Relaxed structures from a DFT study of Ni on Si's site at the Si core of the basal 30° Shockley partial in SiC (P63mc)

They can include metastable forms and reference structures, such as a clean host or a free molecule. Learned potentials proposed many of the starting structures, and made any amorphous part.

The defect in the perfect supercell (C448NiSi447, charge +2), relaxed in r2SCAN:
896
Lattice="18.6574 -20.1532 -1.5388 18.6574 20.1532 1.5388 0 0 12.3107" pbc="T T T"
Si 17.763 -17.634 0
C 17.769 -15.745 0
Si 15.989 -15.114 0
Si 21.324 -15.115 0
C 15.992 -13.229 0
C 21.322 -13.23 0
Si 14.214 -12.595 0
Si 19.546 -12.595 0
Si 24.878 -12.595 0
C 14.215 -10.702 0
C 19.546 -10.704 0
C 24.877 -10.702 0
Si 10.662 -10.078 0
Si 15.992 -10.077 0
Si 21.323 -10.077 0
Si 26.654 -10.078 0
C 10.661 -8.189 0
C 15.992 -8.19 0
C 21.323 -8.19 0
C 26.654 -8.19 0
Si 7.11 -7.561 0
Si 12.439 -7.559 0
Si 17.769 -7.558 0
Si 23.099 -7.558 0
Si 28.429 -7.559 0
C 7.105 -5.662 0.001
C 12.437 -5.664 0
C 17.769 -5.664 0
C 23.1 -5.664 0
C 28.431 -5.664 0
Si 5.333 -5.043 -0.005
Si 10.663 -5.04 0
Si 15.992 -5.04 0
Si 21.322 -5.04 0
Si 26.651 -5.04 0
Si 31.978 -5.041 0
C 5.328 -3.152 0.004
C 10.66 -3.151 0
C 15.992 -3.152 0
C 21.323 -3.152 0
C 26.654 -3.151 0
C 31.982 -3.151 0
Si 3.558 -2.499 -0.031
Si 8.888 -2.518 0
Si 14.216 -2.52 0
Si 19.546 -2.521 0
Si 24.875 -2.52 0
Si 30.199 -2.518 0
C 3.561 -0.621 -0.007
C 8.885 -0.624 0
C 14.216 -0.625 0
C 19.546 -0.626 0
C 24.876 -0.626 0
C 30.206 -0.625 0.001
C 35.529 -0.621 -0.001
Si 10.666 0 0
Si 15.993 -0.002 0
Si 21.322 -0.002 0
Si 26.651 -0.001 0
Si 31.976 0.004 0
C 18.66 -18.275 1.534
Si 20.437 -17.634 1.542
C 15.102 -15.74 1.539
C 20.434 -15.745 1.538
Si 18.657 -15.114 1.539
C 13.326 -13.227 1.539
C 18.657 -13.23 1.539
C 23.988 -13.229 1.538
Si 16.88 -12.595 1.539
Si 22.212 -12.595 1.539
C 11.55 -10.701 1.539
C 16.881 -10.703 1.539
C 22.211 -10.703 1.539
Si 13.327 -10.078 1.539
Si 18.657 -10.077 1.539
Si 23.988 -10.077 1.539
C 7.995 -8.188 1.539
C 13.326 -8.19 1.539
C 18.657 -8.19 1.539
C 23.988 -8.19 1.539
C 29.319 -8.189 1.539
Si 9.775 -7.559 1.539
Si 15.104 -7.558 1.539
Si 20.434 -7.558 1.539
Si 25.764 -7.559 1.539
C 9.771 -5.663 1.539
C 15.103 -5.664 1.539
C 20.434 -5.664 1.539
C 25.765 -5.664 1.539
C 31.096 -5.663 1.539
Si 7.998 -5.04 1.539
Si 13.328 -5.04 1.539
Si 18.657 -5.04 1.539
Si 23.987 -5.04 1.539
Si 29.315 -5.04 1.539
C 7.994 -3.15 1.539
C 13.326 -3.151 1.539
C 18.657 -3.152 1.539
C 23.988 -3.152 1.539
C 29.318 -3.151 1.539
Si 6.224 -2.513 1.539
Si 11.552 -2.519 1.539
Si 16.881 -2.521 1.539
Si 22.21 -2.521 1.539
Si 27.538 -2.519 1.539
Si 32.853 -2.516 1.539
C 0.889 -0.615 1.539
C 6.22 -0.623 1.539
C 11.55 -0.625 1.539
C 16.881 -0.626 1.539
C 22.211 -0.626 1.539
C 27.541 -0.625 1.539
C 32.87 -0.624 1.539
Si 2.702 -0.009 1.539
Si 8.005 0.003 1.539
Si 13.329 -0.001 1.539
Si 18.658 -0.003 1.539
Si 23.987 -0.002 1.539
Si 29.314 0.001 1.539
Si 34.636 0.012 1.539
C 2.66 1.878 1.539
C 7.997 1.888 1.539
C 13.327 1.888 1.539
C 18.657 1.887 1.539
C 23.988 1.887 1.539
C 29.317 1.888 1.539
C 34.647 1.89 1.539
Si 4.453 2.519 1.539
Si 9.778 2.521 1.539
Si 15.105 2.518 1.539
Si 20.434 2.517 1.539
Si 25.763 2.518 1.539
Si 31.09 2.522 1.539
C 4.44 4.409 1.539
C 9.774 4.414 1.539
C 15.104 4.413 1.539
C 20.434 4.413 1.539
C 25.765 4.413 1.539
C 31.094 4.414 1.539
Si 7.999 5.04 1.539
Si 13.328 5.036 1.539
Si 18.658 5.034 1.539
Si 23.988 5.035 1.539
Si 29.316 5.039 1.539
C 7.997 6.926 1.539
C 13.327 6.926 1.539
C 18.657 6.925 1.539
C 23.988 6.926 1.539
C 29.318 6.926 1.539
Si 11.55 7.556 1.539
Si 16.88 7.552 1.539
Si 22.212 7.552 1.538
Si 27.541 7.556 1.539
C 11.55 9.452 1.539
C 16.88 9.451 1.539
C 22.211 9.451 1.538
C 27.541 9.452 1.539
Si 13.325 10.073 1.539
Si 18.657 10.064 1.539
Si 23.989 10.07 1.539
C 13.327 11.964 1.539
C 18.658 11.962 1.539
C 23.987 11.966 1.539
Si 15.099 12.59 1.539
Si 20.437 12.576 1.535
C 15.104 14.49 1.54
C 20.436 14.482 1.535
C 18.643 16.991 1.518
Si 18.665 15.076 1.553
Si 16.851 17.654 1.554
Si 17.763 -17.634 3.084
C 17.77 -15.744 3.076
Si 15.989 -15.114 3.077
Si 21.325 -15.113 3.079
C 15.993 -13.229 3.078
C 21.323 -13.229 3.077
Si 14.214 -12.595 3.078
Si 19.546 -12.595 3.078
Si 24.878 -12.595 3.078
C 14.215 -10.702 3.078
C 19.546 -10.703 3.078
C 24.877 -10.702 3.077
Si 10.662 -10.078 3.078
Si 15.992 -10.077 3.078
Si 21.323 -10.077 3.078
Si 26.654 -10.078 3.078
C 10.661 -8.189 3.078
C 15.992 -8.19 3.078
C 21.323 -8.19 3.078
C 26.654 -8.189 3.078
Si 7.11 -7.561 3.077
Si 12.439 -7.559 3.077
Si 17.769 -7.558 3.078
Si 23.099 -7.558 3.078
Si 28.429 -7.559 3.078
C 7.105 -5.662 3.077
C 12.437 -5.664 3.077
C 17.769 -5.664 3.078
C 23.1 -5.664 3.078
C 28.431 -5.664 3.078
Si 5.332 -5.043 3.082
Si 10.663 -5.04 3.078
Si 15.992 -5.04 3.078
Si 21.322 -5.04 3.078
Si 26.651 -5.04 3.078
Si 31.977 -5.041 3.078
C 5.328 -3.152 3.073
C 10.66 -3.151 3.077
C 15.992 -3.152 3.078
C 21.323 -3.152 3.078
C 26.654 -3.151 3.078
C 31.982 -3.151 3.079
Si 3.558 -2.499 3.108
Si 8.888 -2.518 3.077
Si 14.216 -2.52 3.078
Si 19.546 -2.521 3.078
Si 24.875 -2.52 3.078
Si 30.199 -2.518 3.078
C 3.561 -0.621 3.084
C 8.885 -0.624 3.078
C 14.215 -0.625 3.078
C 19.546 -0.626 3.078
C 24.876 -0.626 3.078
C 30.206 -0.625 3.078
C 35.528 -0.62 3.08
Si 5.347 0.007 3.08
Si 10.666 0 3.078
Si 15.993 -0.002 3.078
Si 21.322 -0.003 3.078
Si 26.651 -0.001 3.078
Si 31.976 0.004 3.079
Si 37.296 -0.008 3.107
C 5.333 1.888 3.079
C 10.662 1.888 3.078
C 15.992 1.887 3.078
C 21.323 1.887 3.078
C 26.653 1.887 3.078
C 31.982 1.889 3.078
Si 7.115 2.523 3.078
Si 12.441 2.519 3.078
Si 17.77 2.517 3.078
Si 23.099 2.517 3.078
Si 28.427 2.52 3.078
Si 33.754 2.524 3.079
C 7.108 4.414 3.078
C 12.439 4.414 3.078
C 17.769 4.413 3.078
C 23.1 4.413 3.078
C 28.43 4.414 3.078
Si 5.333 5.039 3.079
Si 10.663 5.038 3.078
Si 15.993 5.035 3.078
Si 21.323 5.034 3.078
Si 26.652 5.037 3.078
Si 31.98 5.04 3.078
C 10.662 6.926 3.078
C 15.992 6.926 3.078
C 21.323 6.925 3.078
C 26.653 6.926 3.078
Si 8.886 7.558 3.078
Si 14.215 7.554 3.078
Si 19.546 7.551 3.078
Si 24.877 7.554 3.078
Si 30.206 7.558 3.078
C 19.546 9.45 3.078
C 8.885 9.452 3.078
C 14.215 9.451 3.078
C 24.876 9.452 3.078
Si 10.661 10.074 3.078
Si 15.989 10.068 3.078
Si 21.324 10.064 3.078
Si 26.655 10.073 3.078
C 15.99 11.962 3.078
C 21.322 11.961 3.078
Si 12.435 12.593 3.078
Si 17.763 12.576 3.078
Si 23.1 12.583 3.078
C 17.764 14.482 3.078
C 23.099 14.495 3.078
Si 15.982 15.106 3.078
Si 21.309 15.077 3.078
C 15.983 17.001 3.078
C 21.352 16.992 3.077
Ni 19.549 17.617 3.078
Si 18.652 -20.145 4.625
C 18.658 -18.265 4.618
Si 20.435 -17.627 4.619
C 15.103 -15.739 4.617
C 20.435 -15.74 4.617
Si 18.658 -15.113 4.617
C 13.326 -13.227 4.617
C 18.657 -13.229 4.616
C 23.988 -13.227 4.616
Si 16.88 -12.595 4.617
Si 22.212 -12.595 4.616
C 11.549 -10.701 4.616
C 16.88 -10.703 4.617
C 22.211 -10.703 4.616
Si 13.327 -10.077 4.617
Si 18.657 -10.077 4.617
Si 23.988 -10.077 4.617
C 7.995 -8.189 4.616
C 13.326 -8.19 4.616
C 18.657 -8.19 4.617
C 23.988 -8.19 4.617
C 29.319 -8.189 4.617
Si 9.775 -7.559 4.616
Si 15.104 -7.558 4.616
Si 20.434 -7.558 4.617
Si 25.764 -7.558 4.617
C 9.771 -5.663 4.616
C 15.103 -5.664 4.616
C 20.434 -5.665 4.617
C 25.765 -5.664 4.617
C 31.097 -5.663 4.617
Si 7.998 -5.041 4.617
Si 13.328 -5.04 4.616
Si 18.657 -5.04 4.617
Si 23.987 -5.04 4.617
Si 29.315 -5.04 4.617
C 7.993 -3.151 4.614
C 13.326 -3.151 4.616
C 18.657 -3.152 4.617
C 23.988 -3.152 4.617
C 29.319 -3.151 4.617
Si 6.224 -2.514 4.624
Si 11.552 -2.519 4.616
Si 16.881 -2.521 4.617
Si 22.21 -2.521 4.617
Si 27.538 -2.519 4.617
Si 32.862 -2.514 4.613
C 0.891 -0.621 4.625
C 6.221 -0.624 4.618
C 11.55 -0.625 4.616
C 16.881 -0.626 4.617
C 22.211 -0.626 4.617
C 27.541 -0.625 4.617
C 32.869 -0.624 4.617
Si 2.672 0.013 4.624
Si 8.004 0.002 4.617
Si 13.329 -0.001 4.616
Si 18.658 -0.003 4.617
Si 23.987 -0.002 4.617
Si 29.314 0.001 4.617
Si 34.637 0.007 4.625
C 2.667 1.89 4.618
C 7.997 1.888 4.617
C 13.327 1.887 4.617
C 18.657 1.887 4.617
C 23.988 1.887 4.617
C 29.317 1.888 4.617
C 34.647 1.888 4.617
Si 4.448 2.525 4.619
Si 9.777 2.521 4.617
Si 15.105 2.518 4.617
Si 20.434 2.517 4.617
Si 25.763 2.518 4.617
Si 31.09 2.522 4.617
C 4.443 4.413 4.617
C 9.774 4.414 4.617
C 15.104 4.413 4.617
C 20.434 4.413 4.617
C 25.765 4.413 4.617
C 31.095 4.414 4.617
Si 7.999 5.04 4.617
Si 13.328 5.036 4.617
Si 18.658 5.034 4.617
Si 23.988 5.035 4.617
Si 29.316 5.038 4.617
C 7.997 6.926 4.617
C 13.327 6.926 4.617
C 18.657 6.926 4.617
C 23.988 6.926 4.617
C 29.318 6.926 4.617
Si 11.55 7.556 4.617
Si 16.88 7.552 4.617
Si 22.212 7.552 4.617
Si 27.541 7.556 4.617
C 11.55 9.452 4.617
C 16.881 9.451 4.617
C 22.211 9.451 4.617
C 27.541 9.452 4.616
Si 13.325 10.073 4.617
Si 18.657 10.064 4.617
Si 23.989 10.07 4.616
C 13.327 11.964 4.617
C 18.658 11.962 4.616
C 23.987 11.966 4.617
Si 15.099 12.59 4.617
Si 20.437 12.576 4.62
C 15.104 14.49 4.616
C 20.436 14.482 4.62
Si 18.665 15.077 4.602
C 18.642 16.991 4.638
Si 16.85 17.654 4.602
Si 17.765 -17.627 6.156
C 17.769 -15.739 6.156
Si 15.99 -15.112 6.156
Si 21.325 -15.112 6.155
C 15.992 -13.227 6.156
C 21.323 -13.228 6.155
Si 14.214 -12.594 6.156
Si 19.546 -12.595 6.155
Si 24.878 -12.595 6.155
C 14.215 -10.702 6.155
C 19.545 -10.703 6.155
C 24.877 -10.702 6.155
Si 10.662 -10.078 6.155
Si 15.992 -10.077 6.155
Si 21.323 -10.077 6.155
Si 26.654 -10.077 6.155
C 10.661 -8.189 6.155
C 15.992 -8.19 6.155
C 21.323 -8.19 6.155
C 26.654 -8.189 6.156
Si 7.11 -7.56 6.156
Si 12.439 -7.559 6.155
Si 17.769 -7.558 6.155
Si 23.099 -7.558 6.155
Si 28.429 -7.559 6.156
C 7.107 -5.663 6.155
C 12.437 -5.664 6.155
C 17.769 -5.664 6.155
C 23.1 -5.664 6.155
C 28.431 -5.663 6.156
Si 5.336 -5.042 6.157
Si 10.663 -5.04 6.155
Si 15.992 -5.04 6.155
Si 21.322 -5.04 6.155
Si 26.652 -5.04 6.156
Si 31.982 -5.041 6.155
C 5.332 -3.151 6.156
C 10.66 -3.151 6.154
C 15.991 -3.152 6.155
C 21.323 -3.152 6.155
C 26.654 -3.151 6.156
C 31.989 -3.151 6.155
Si 3.565 -2.516 6.165
Si 8.888 -2.518 6.156
Si 14.216 -2.52 6.155
Si 19.546 -2.521 6.155
Si 24.875 -2.52 6.156
Si 30.203 -2.518 6.155
C 3.555 -0.624 6.156
C 8.885 -0.625 6.156
C 14.215 -0.625 6.155
C 19.546 -0.626 6.155
C 24.876 -0.626 6.155
C 30.206 -0.625 6.156
C 35.538 -0.622 6.156
Si 5.337 0.005 6.157
Si 10.666 0 6.155
Si 15.993 -0.002 6.155
Si 21.322 -0.002 6.155
Si 26.651 -0.001 6.156
Si 31.977 0.003 6.158
C 5.332 1.889 6.156
C 10.662 1.888 6.155
C 15.992 1.887 6.155
C 21.323 1.887 6.155
C 26.653 1.887 6.156
C 31.983 1.888 6.156
Si 7.113 2.522 6.156
Si 12.441 2.519 6.155
Si 17.77 2.517 6.155
Si 23.099 2.517 6.155
Si 28.427 2.52 6.156
Si 33.755 2.524 6.157
C 7.109 4.414 6.155
C 12.439 4.414 6.155
C 17.769 4.413 6.155
C 23.1 4.413 6.155
C 28.43 4.414 6.156
Si 5.334 5.041 6.156
Si 10.663 5.038 6.155
Si 15.993 5.035 6.155
Si 21.323 5.034 6.155
Si 26.652 5.037 6.156
Si 31.981 5.04 6.156
C 10.662 6.926 6.155
C 15.992 6.926 6.156
C 21.323 6.926 6.155
C 26.653 6.926 6.155
Si 8.886 7.558 6.155
Si 14.215 7.555 6.155
Si 19.546 7.552 6.156
Si 24.877 7.555 6.155
Si 30.206 7.558 6.155
C 8.885 9.452 6.155
C 14.216 9.453 6.155
C 19.546 9.451 6.156
C 24.876 9.452 6.155
Si 10.661 10.075 6.156
Si 15.992 10.07 6.155
Si 21.324 10.068 6.157
Si 26.655 10.074 6.155
C 15.993 11.967 6.155
C 21.324 11.962 6.157
Si 12.436 12.593 6.156
Si 17.769 12.583 6.154
Si 23.102 12.589 6.157
C 17.77 14.496 6.155
C 23.099 14.49 6.156
Si 15.987 15.111 6.152
Si 21.329 15.106 6.161
C 15.998 17.001 6.155
C 21.327 17.002 6.161
Si 19.573 17.654 6.17
Si 18.652 -20.145 7.686
C 18.658 -18.265 7.693
Si 20.435 -17.628 7.692
C 15.103 -15.739 7.694
C 20.435 -15.74 7.694
Si 18.658 -15.113 7.694
C 13.326 -13.227 7.694
C 18.657 -13.229 7.695
C 23.988 -13.227 7.694
Si 16.88 -12.595 7.694
Si 22.212 -12.595 7.694
C 11.549 -10.701 7.694
C 16.88 -10.703 7.694
C 22.211 -10.703 7.694
Si 13.327 -10.078 7.694
Si 18.657 -10.077 7.694
Si 23.988 -10.077 7.694
C 7.996 -8.189 7.694
C 13.326 -8.189 7.694
C 18.657 -8.191 7.694
C 23.988 -8.19 7.694
C 29.32 -8.189 7.694
Si 9.775 -7.559 7.694
Si 15.104 -7.558 7.694
Si 20.434 -7.558 7.694
Si 25.764 -7.558 7.694
C 9.772 -5.663 7.694
C 15.103 -5.664 7.694
C 20.434 -5.665 7.694
C 25.765 -5.664 7.694
C 31.099 -5.663 7.695
Si 8 -5.041 7.694
Si 13.327 -5.04 7.694
Si 18.657 -5.04 7.694
Si 23.987 -5.04 7.694
Si 29.317 -5.04 7.694
C 7.997 -3.151 7.694
C 13.325 -3.152 7.694
C 18.657 -3.152 7.694
C 23.988 -3.152 7.694
C 29.323 -3.151 7.695
Si 6.227 -2.517 7.694
Si 11.551 -2.519 7.694
Si 16.881 -2.521 7.694
Si 22.21 -2.521 7.694
Si 27.54 -2.519 7.694
Si 32.87 -2.516 7.695
C 0.891 -0.623 7.694
C 6.22 -0.624 7.694
C 11.55 -0.625 7.694
C 16.881 -0.626 7.694
C 22.211 -0.626 7.694
C 27.541 -0.625 7.694
C 32.872 -0.624 7.695
Si 2.669 0.008 7.694
Si 8.002 0.002 7.694
Si 13.329 -0.001 7.694
Si 18.658 -0.003 7.694
Si 23.987 -0.002 7.694
Si 29.314 0.001 7.694
Si 34.642 0.005 7.695
C 2.667 1.889 7.694
C 7.997 1.888 7.694
C 13.327 1.887 7.694
C 18.658 1.887 7.694
C 23.988 1.887 7.694
C 29.318 1.888 7.694
C 34.648 1.889 7.695
Si 4.446 2.525 7.694
Si 9.777 2.521 7.694
Si 15.105 2.518 7.694
Si 20.434 2.517 7.694
Si 25.763 2.518 7.694
Si 31.091 2.522 7.694
C 4.443 4.414 7.694
C 9.774 4.414 7.694
C 15.104 4.414 7.694
C 20.434 4.413 7.694
C 25.765 4.413 7.694
C 31.095 4.414 7.694
Si 7.999 5.04 7.694
Si 13.328 5.037 7.694
Si 18.658 5.034 7.694
Si 23.988 5.035 7.694
Si 29.316 5.039 7.694
C 7.997 6.926 7.694
C 13.327 6.927 7.694
C 18.657 6.926 7.694
C 23.988 6.926 7.694
C 29.318 6.926 7.694
Si 11.55 7.557 7.694
Si 16.881 7.554 7.694
Si 22.212 7.553 7.694
Si 27.541 7.556 7.694
C 11.551 9.452 7.694
C 16.881 9.453 7.694
C 22.212 9.451 7.695
C 27.541 9.452 7.694
Si 13.326 10.074 7.695
Si 18.657 10.07 7.694
Si 23.99 10.072 7.695
C 13.328 11.965 7.694
C 18.658 11.967 7.694
C 23.988 11.964 7.694
Si 15.102 12.592 7.695
Si 20.436 12.589 7.695
C 15.107 14.492 7.694
C 20.436 14.49 7.694
Si 18.663 15.11 7.695
C 18.656 17.001 7.692
Si 16.879 17.641 7.695
Si 17.763 -17.634 9.227
C 17.77 -15.744 9.235
Si 15.989 -15.114 9.234
Si 21.325 -15.113 9.232
C 15.992 -13.229 9.233
C 21.323 -13.229 9.234
Si 14.214 -12.595 9.233
Si 19.546 -12.595 9.233
Si 24.878 -12.595 9.233
C 14.215 -10.702 9.233
C 19.546 -10.703 9.233
C 24.877 -10.702 9.233
Si 10.662 -10.078 9.233
Si 15.992 -10.077 9.233
Si 21.323 -10.077 9.233
Si 26.654 -10.078 9.233
C 10.661 -8.189 9.233
C 15.992 -8.19 9.233
C 21.323 -8.19 9.233
C 26.654 -8.189 9.233
Si 7.11 -7.56 9.233
Si 12.439 -7.559 9.233
Si 17.769 -7.558 9.233
Si 23.099 -7.558 9.233
Si 28.429 -7.559 9.233
C 7.107 -5.663 9.233
C 12.437 -5.664 9.233
C 17.768 -5.664 9.233
C 23.1 -5.664 9.233
C 28.431 -5.664 9.233
Si 5.336 -5.042 9.231
Si 10.663 -5.04 9.233
Si 15.992 -5.04 9.233
Si 21.322 -5.04 9.233
Si 26.652 -5.04 9.233
Si 31.982 -5.041 9.234
C 5.332 -3.151 9.232
C 10.66 -3.151 9.234
C 15.992 -3.152 9.233
C 21.323 -3.152 9.233
C 26.654 -3.151 9.233
C 31.989 -3.151 9.234
Si 3.566 -2.516 9.223
Si 8.888 -2.518 9.232
Si 14.216 -2.52 9.233
Si 19.546 -2.521 9.233
Si 24.875 -2.52 9.233
Si 30.203 -2.518 9.235
C 3.555 -0.624 9.232
C 8.885 -0.625 9.232
C 14.215 -0.625 9.233
C 19.546 -0.626 9.233
C 24.876 -0.626 9.233
C 30.206 -0.625 9.233
C 35.538 -0.622 9.233
Si 5.337 0.005 9.231
Si 10.666 0 9.233
Si 15.993 -0.002 9.233
Si 21.322 -0.002 9.233
Si 26.651 -0.001 9.233
Si 31.977 0.003 9.232
C 5.332 1.889 9.232
C 10.662 1.888 9.233
C 15.992 1.887 9.233
C 21.323 1.887 9.233
C 26.653 1.887 9.233
C 31.983 1.888 9.233
Si 7.113 2.522 9.232
Si 12.441 2.519 9.233
Si 17.77 2.517 9.233
Si 23.099 2.517 9.233
Si 28.427 2.52 9.233
Si 33.755 2.524 9.232
C 7.109 4.414 9.233
C 12.439 4.414 9.233
C 17.769 4.413 9.233
C 23.099 4.413 9.233
C 28.43 4.414 9.233
Si 5.334 5.041 9.232
Si 10.663 5.038 9.233
Si 15.993 5.035 9.233
Si 21.323 5.034 9.233
Si 26.652 5.037 9.233
Si 31.981 5.04 9.233
C 10.662 6.927 9.233
C 15.992 6.927 9.233
C 21.323 6.926 9.233
C 26.653 6.926 9.233
Si 8.886 7.558 9.233
Si 14.215 7.555 9.233
Si 19.546 7.553 9.233
Si 24.877 7.555 9.233
Si 30.206 7.558 9.233
C 8.885 9.452 9.233
C 14.216 9.453 9.233
C 19.546 9.453 9.233
C 24.877 9.452 9.233
Si 10.661 10.075 9.233
Si 15.991 10.072 9.233
Si 21.324 10.07 9.233
Si 26.655 10.074 9.233
C 15.993 11.966 9.233
C 21.324 11.964 9.233
Si 12.437 12.594 9.233
Si 17.768 12.591 9.233
Si 23.102 12.591 9.233
C 17.771 14.493 9.233
C 23.1 14.49 9.233
Si 15.992 15.114 9.233
Si 21.328 15.11 9.233
C 15.996 17.004 9.233
C 21.325 17.003 9.233
Si 19.558 17.643 9.233
C 18.66 -18.275 10.778
Si 20.437 -17.634 10.769
C 15.102 -15.74 10.772
C 20.434 -15.745 10.772
Si 18.657 -15.114 10.772
C 13.326 -13.227 10.772
C 18.657 -13.23 10.772
C 23.988 -13.229 10.773
Si 16.88 -12.595 10.772
Si 22.212 -12.595 10.772
C 11.55 -10.701 10.772
C 16.881 -10.703 10.772
C 22.211 -10.703 10.772
Si 13.327 -10.078 10.772
Si 18.657 -10.077 10.772
Si 23.988 -10.077 10.772
C 7.995 -8.189 10.772
C 13.326 -8.19 10.772
C 18.657 -8.191 10.772
C 23.988 -8.19 10.772
C 29.319 -8.189 10.772
Si 9.775 -7.559 10.772
Si 15.104 -7.558 10.772
Si 20.434 -7.558 10.772
Si 25.764 -7.558 10.772
C 9.771 -5.663 10.772
C 15.103 -5.664 10.772
C 20.434 -5.665 10.772
C 25.765 -5.664 10.772
C 31.097 -5.663 10.772
Si 7.998 -5.041 10.771
Si 13.328 -5.04 10.772
Si 18.657 -5.04 10.772
Si 23.987 -5.04 10.772
Si 29.315 -5.04 10.772
C 7.993 -3.151 10.774
C 13.326 -3.151 10.772
C 18.657 -3.152 10.772
C 23.988 -3.152 10.772
C 29.319 -3.151 10.772
Si 6.224 -2.514 10.764
Si 11.552 -2.519 10.772
Si 16.881 -2.521 10.772
Si 22.21 -2.521 10.772
Si 27.538 -2.519 10.772
Si 32.862 -2.514 10.776
C 0.892 -0.621 10.764
C 6.222 -0.624 10.77
C 11.55 -0.625 10.772
C 16.881 -0.626 10.772
C 22.211 -0.626 10.772
C 27.541 -0.625 10.772
C 32.869 -0.624 10.772
Si 2.672 0.013 10.764
Si 8.004 0.002 10.771
Si 13.329 -0.001 10.772
Si 18.658 -0.003 10.772
Si 23.987 -0.002 10.772
Si 29.314 0.001 10.772
Si 34.637 0.007 10.764
C 2.667 1.89 10.771
C 7.997 1.888 10.771
C 13.327 1.888 10.772
C 18.658 1.887 10.772
C 23.988 1.887 10.772
C 29.318 1.888 10.772
C 34.647 1.888 10.772
Si 4.448 2.525 10.77
Si 9.777 2.521 10.772
Si 15.105 2.518 10.772
Si 20.434 2.517 10.772
Si 25.763 2.518 10.772
Si 31.09 2.522 10.772
C 4.443 4.414 10.771
C 9.774 4.414 10.772
C 15.104 4.414 10.772
C 20.434 4.413 10.772
C 25.765 4.413 10.772
C 31.095 4.414 10.772
Si 7.999 5.04 10.771
Si 13.328 5.037 10.772
Si 18.658 5.034 10.772
Si 23.988 5.035 10.772
Si 29.316 5.039 10.772
C 7.997 6.926 10.772
C 13.327 6.927 10.772
C 18.657 6.926 10.771
C 23.988 6.926 10.772
C 29.318 6.926 10.772
Si 11.551 7.557 10.772
Si 16.881 7.554 10.772
Si 22.212 7.553 10.771
Si 27.541 7.556 10.772
C 11.551 9.452 10.772
C 16.881 9.453 10.772
C 22.212 9.451 10.771
C 27.541 9.452 10.772
Si 13.326 10.074 10.772
Si 18.657 10.069 10.772
Si 23.99 10.072 10.771
C 13.328 11.965 10.772
C 18.658 11.967 10.772
C 23.988 11.964 10.771
Si 15.102 12.592 10.771
Si 20.436 12.589 10.77
C 15.107 14.492 10.773
C 20.436 14.49 10.772
Si 18.663 15.11 10.771
C 18.656 17.001 10.774
Si 16.879 17.641 10.771
Si 5.347 0.007 12.308
Si 37.297 -0.008 12.282
C 5.333 1.888 12.31
C 10.662 1.888 12.311
C 15.992 1.887 12.311
C 21.323 1.887 12.311
C 26.653 1.887 12.311
C 31.982 1.889 12.311
Si 7.115 2.523 12.31
Si 12.441 2.519 12.311
Si 17.77 2.517 12.311
Si 23.099 2.517 12.311
Si 28.427 2.52 12.311
Si 33.754 2.524 12.309
C 7.108 4.414 12.311
C 12.439 4.414 12.311
C 17.769 4.413 12.31
C 23.1 4.413 12.311
C 28.43 4.414 12.311
Si 5.333 5.039 12.309
Si 10.664 5.038 12.311
Si 15.993 5.035 12.311
Si 21.323 5.034 12.311
Si 26.652 5.037 12.311
Si 31.98 5.04 12.311
C 10.662 6.926 12.311
C 15.992 6.926 12.31
C 21.323 6.926 12.31
C 26.653 6.926 12.311
Si 8.886 7.558 12.311
Si 14.215 7.555 12.311
Si 19.546 7.552 12.31
Si 24.877 7.555 12.311
Si 30.206 7.558 12.311
C 8.885 9.452 12.311
C 14.216 9.453 12.311
C 19.546 9.451 12.31
C 24.876 9.452 12.311
Si 10.661 10.075 12.311
Si 15.992 10.07 12.311
Si 21.324 10.068 12.309
Si 26.655 10.074 12.311
C 15.993 11.967 12.311
C 21.324 11.962 12.309
Si 12.436 12.593 12.311
Si 17.769 12.583 12.312
Si 23.102 12.589 12.308
C 17.77 14.496 12.311
C 23.099 14.49 12.31
Si 15.988 15.11 12.314
Si 21.329 15.106 12.304
C 15.998 17.001 12.311
C 21.327 17.002 12.304
Si 19.573 17.654 12.296
